Relaxed crystal structures

NaMn2F6 (C2), relaxed in r2SCAN+U:
{"group": "C2", "cell": {"a": 5.405, "b": 9.012, "c": 4.588, "beta": 91.23}, "sites": [["Mn", "2a", 0, 0, 0], ["Mn", "2b", 0, 0.3349, 0.5], ["Na", "2b", 0, 0.6747, 0.5], ["F", "4c", 0.8664, 0.1812, 0.2645], ["F", "4c", 0.3382, 0.981, 0.2678], ["F", "4c", 0.8171, 0.8496, 0.2496]]}
